Relaxed structures: Nb(110) on YF3(111) (β-YF3 structure)

The metal film is strained to fit the substrate, and the learned potential PET-MAD placed it. DFT then relaxed the substrate's upper half and the film's two nearest planes, with the rest of the film rigid.

The substrate's slab alone (36 F and 12 Y atoms), relaxed in r2SCAN+rVV10:
48
Lattice="7.7072 0 0 2.4516 7.7232 0 0 0 29.3908" pbc="T T F"
F 6.72 6.795 5.5
F 1.054 1.328 5.818
F 6.737 3.662 6.091
F 4.523 5.338 6.112
Y 4.762 7.451 6.529
F 4.141 1.261 6.56
F 2.615 3.462 6.693
Y 8.161 7.324 7.004
Y 4.777 3.373 7.166
F 6.476 1.601 7.388
F 2.681 6.955 7.369
Y 8.327 2.959 7.475
F 8.568 5.274 7.773
F 6.22 6.739 8.098
F 2.011 1.221 8.188
F 6.459 3.982 8.595
F 4.11 4.926 8.676
F 4.42 2.166 9.217
F 8.524 7.484 9.17
F 1.962 3.548 9.325
Y 2.243 5.787 9.659
F 7.787 1.859 9.787
F 4.093 7.111 9.885
Y 5.788 5.578 10.059
Y 2.265 1.579 10.375
F 3.97 0.038 10.596
F 7.985 5.317 10.629
Y 5.826 1.395 10.816
F 6.123 3.598 11.156
F 3.645 4.946 11.255
F 9.69 7.387 11.299
F 3.944 2.236 11.784
F 1.581 3.168 11.873
F 6.063 5.908 12.283
F 1.838 0.418 12.361
F 7.194 1.879 12.712
Y 7.434 4.183 13.036
F 5.379 0.195 13.117
F 9.28 5.537 13.074
Y 3.272 3.765 13.304
Y 10.058 7.541 13.453
F 5.433 3.678 13.788
F 3.916 5.882 13.887
Y 5.746 7.421 13.922
F 3.531 1.807 14.356
F 1.322 3.485 14.4
F 6.99 5.815 14.663
F 1.339 0.343 14.96

The strained film alone (32 Nb atoms), relaxed in r2SCAN+rVV10:
32
Lattice="7.7072 0 0 2.4516 7.7232 0 0 0 29.3908" pbc="T T F"
Nb 5.302 0.47 16.774
Nb 2.718 1.435 16.774
Nb 7.841 2.401 16.774
Nb 5.258 3.366 16.774
Nb 2.674 4.331 16.774
Nb 7.797 5.297 16.774
Nb 5.214 6.262 16.774
Nb 2.63 7.228 16.774
Nb 1.447 0.467 19.076
Nb 6.57 1.432 19.076
Nb 3.987 2.397 19.076
Nb 1.403 3.363 19.076
Nb 6.526 4.328 19.076
Nb 3.943 5.294 19.076
Nb 9.066 6.259 19.076
Nb 6.482 7.225 19.076
Nb 5.3 0.464 21.449
Nb 2.717 1.429 21.449
Nb 7.84 2.395 21.449
Nb 5.256 3.36 21.449
Nb 2.673 4.326 21.449
Nb 7.796 5.291 21.449
Nb 5.212 6.256 21.449
Nb 2.629 7.222 21.449
Nb 1.447 0.464 23.779
Nb 6.57 1.429 23.779
Nb 3.987 2.395 23.779
Nb 1.403 3.36 23.779
Nb 6.526 4.326 23.779
Nb 3.943 5.291 23.779
Nb 9.066 6.256 23.779
Nb 6.482 7.222 23.779
